Relaxed surfaces of HfMnGe (P-62m)

Miller indices refer to the conventional cell with roughly a = 6.6 Å, c = 3.8 Å. A slab's termination, or an adsorbate's site, needn't be the most stable one. Unless it was free, the lattice is the bulk crystal's, which may come from another functional.

A (11-21) slab (15 Ge, 15 Hf and 15 Mn atoms, net moment 43.9 μB), relaxed in r2SCAN with the first 15 atoms held:
45
Lattice="7.7376 0 0 -1.1116 7.6574 0 0 0 26.3336" pbc="T T F"
Hf 6.004 3.253 11.064
Hf 2.356 6.409 11.064
Ge 3.869 1.49 11.285
Ge 0.919 4.043 11.285
Ge 0 0 12.543
Mn 4.976 5.75 12.533
Hf 3.054 3.529 12.985
Mn 2.382 0.535 13.177
Mn 0.188 2.434 13.177
Hf 5.306 0.876 13.58
Hf 0.104 5.377 13.58
Ge 5.707 3.615 13.801
Ge 2.757 6.167 13.801
Mn 0.188 0.217 15.049
Ge 1.838 2.124 15.059
Ge 3.026 3.498 7.395
Mn 1.424 1.646 7.617
Mn 5.374 4.068 8.155
Mn 3.253 5.903 8.155
Hf 6.039 6.979 8.153
Hf 4.23 1.23 8.61
Ge 6.843 2.015 8.563
Hf 0.61 4.363 8.61
Ge 1.011 7.061 8.563
Mn 3.136 3.624 9.999
Ge 4.789 5.535 10.098
Hf 1.211 1.399 10.465
Mn 6.123 0.348 10.625
Mn -0.535 6.109 10.625
Hf 4.849 5.604 15.53
Mn 4.217 2.666 15.719
Mn 2.033 4.556 15.719
Hf 7.13 2.978 16.092
Hf 1.923 7.484 16.092
Ge 5.706 0.615 16.271
Ge -0.211 5.735 16.271
Mn 1.941 2.244 17.625
Ge 3.619 4.182 17.745
Hf 0.076 0.087 18.027
Mn 6.025 4.796 18.181
Mn 3.881 6.652 18.181
Hf 4.915 1.868 18.484
Hf 1.143 5.132 18.484
Ge 2.789 0.133 18.938
Ge -0.269 2.779 18.938

A (20-21) slab (30 Ge, 30 Hf and 30 Mn atoms, net moment 88.4 μB), relaxed in r2SCAN:
90
Lattice="6.7563 0 0 0 19.0921 0 0 0 26.5579" pbc="T T F"
Mn 1.634 17.551 7.683
Ge 3.326 2.727 8.163
Ge 6.741 12.25 8.162
Hf 4.732 5.078 8.439
Hf 1.335 14.66 8.394
Ge 6.679 0.061 8.455
Ge 3.405 9.537 8.527
Mn 5.847 2.484 8.695
Mn 2.559 7.197 8.709
Mn 2.518 11.944 8.675
Mn 6.015 16.721 8.686
Hf 3.975 0.08 8.768
Hf 0.644 9.61 8.784
Ge 3.505 16.366 8.81
Ge 0.013 6.87 8.882
Hf 1.418 4.493 9.131
Hf 4.834 13.989 9.125
Mn 1.647 1.486 9.709
Mn 5.044 11.046 9.729
Hf 4.781 8.097 10.488
Hf 1.402 17.645 10.52
Ge 3.361 5.691 10.644
Ge 6.751 15.221 10.641
Mn 5.917 0.586 10.905
Mn 2.534 10.136 10.929
Ge 0.014 2.978 10.987
Hf 3.959 3.008 10.979
Mn 5.926 5.375 10.985
Hf 0.592 12.537 10.975
Ge 3.387 12.527 10.979
Mn 2.561 14.927 10.962
Hf 4.749 16.998 11.345
Ge 3.368 0.322 11.363
Hf 1.362 7.45 11.374
Ge 6.741 9.862 11.363
Mn 1.675 4.46 12.146
Mn 5.058 14.004 12.132
Hf 1.381 1.506 12.882
Ge 3.385 8.647 12.869
Hf 4.766 11.052 12.872
Ge 6.746 18.196 12.866
Mn 5.912 3.587 13.293
Ge 0.009 5.956 13.292
Hf 3.98 5.959 13.281
Mn 5.922 8.329 13.266
Mn 2.544 13.137 13.292
Hf 0.602 15.507 13.277
Ge 3.387 15.51 13.266
Mn 2.533 17.878 13.265
Hf 4.759 0.868 13.676
Ge 3.368 3.269 13.692
Hf 1.388 10.413 13.685
Ge 0.007 12.819 13.689
Mn 1.68 7.461 14.426
Mn 5.053 17.006 14.412
Ge 6.746 2.052 15.195
Hf 1.371 4.467 15.213
Ge 3.363 11.604 15.195
Hf 4.74 14.015 15.184
Mn 5.939 6.538 15.595
Ge 0.008 8.939 15.579
Hf 3.971 8.928 15.582
Mn 5.912 11.329 15.629
Mn 2.548 16.091 15.573
Hf 0.581 18.457 15.579
Ge 3.393 18.487 15.571
Mn 2.539 1.788 15.653
Ge 3.373 6.244 15.917
Ge 6.739 15.774 15.914
Hf 4.781 3.82 16.038
Hf 1.402 13.368 16.07
Mn 5.025 0.888 16.849
Mn 1.666 10.419 16.829
Hf 1.456 7.476 17.433
Hf 4.796 16.973 17.427
Ge 0.127 5.1 17.748
Ge 3.392 14.596 17.676
Hf 0.597 2.293 17.79
Hf 4.022 11.855 17.774
Mn 5.937 14.268 17.849
Mn 2.637 4.744 17.871
Mn 5.896 9.521 17.883
Mn 2.469 18.981 17.863
Ge 0.027 11.929 18.031
Ge 3.301 2.312 18.103
Hf 1.354 16.387 18.119
Hf 4.713 6.806 18.164
Ge 3.363 9.215 18.396
Ge 6.704 18.738 18.395
Mn 5.012 3.915 18.875

A (11-20) slab (12 Ge, 12 Hf and 12 Mn atoms, net moment 35.5 μB), relaxed in r2SCAN with the first 13 atoms held:
36
Lattice="3.7713 0 0 0 11.7023 0 0 0 27.6474" pbc="T T F"
Ge 0 0 11.716
Ge 1.886 3.901 11.716
Ge 1.886 7.802 11.716
Hf 0 5.851 12.309
Hf 0 2.412 13.108
Hf 0 9.291 13.108
Mn 1.886 0 13.391
Mn 1.886 4.4 14.256
Mn 1.886 7.302 14.256
Ge 1.886 1.95 15.094
Ge 0 5.851 15.094
Ge 1.886 9.752 15.094
Hf 0 0 15.687
Mn 1.886 4.294 7.588
Mn 1.886 7.408 7.588
Ge 0 5.851 8.17
Ge 1.886 1.893 8.354
Ge 1.886 9.809 8.354
Hf 0 0 8.935
Hf 0 3.436 9.709
Hf 0 8.266 9.709
Mn 1.886 5.851 9.994
Mn 1.886 1.459 10.906
Mn 1.886 10.244 10.906
Hf 0 3.442 16.493
Hf 0 8.261 16.493
Mn 1.886 5.851 16.797
Mn 1.886 1.504 17.647
Mn 1.886 10.198 17.647
Ge 0 0 18.375
Ge 1.886 3.904 18.575
Ge 1.886 7.799 18.575
Hf 0 5.851 18.819
Hf 0 2.304 19.713
Hf 0 9.399 19.713
Mn 1.886 0 20.171

A (0001) slab (9 Ge, 9 Hf and 9 Mn atoms, net moment 28.6 μB), relaxed in r2SCAN with the first 9 atoms held:
27
Lattice="6.7563 0 0 -3.3782 5.8512 0 0 0 24.4283" pbc="T T F"
Mn 1.675 0 11.271
Mn -0.838 1.451 11.271
Ge 3.378 1.95 11.271
Ge 0 3.901 11.271
Mn 2.541 4.4 11.271
Ge 0 0 13.157
Hf 3.972 0 13.157
Hf 1.392 2.412 13.157
Hf -1.986 3.44 13.157
Mn 1.754 0 7.537
Mn -0.877 1.519 7.537
Ge 3.378 1.95 7.464
Ge 0 3.901 7.464
Mn 2.501 4.332 7.537
Ge 0 0 9.365
Hf 3.983 0 9.389
Hf 1.386 2.401 9.389
Hf -1.992 3.45 9.389
Ge 3.378 1.95 15.009
Ge 0 3.901 15.009
Mn 1.668 0 15.102
Mn -0.834 1.444 15.102
Mn 2.544 4.407 15.102
Hf 4.009 0 16.789
Hf 1.374 2.38 16.789
Hf -2.004 3.472 16.789
Ge 0 0 17.123
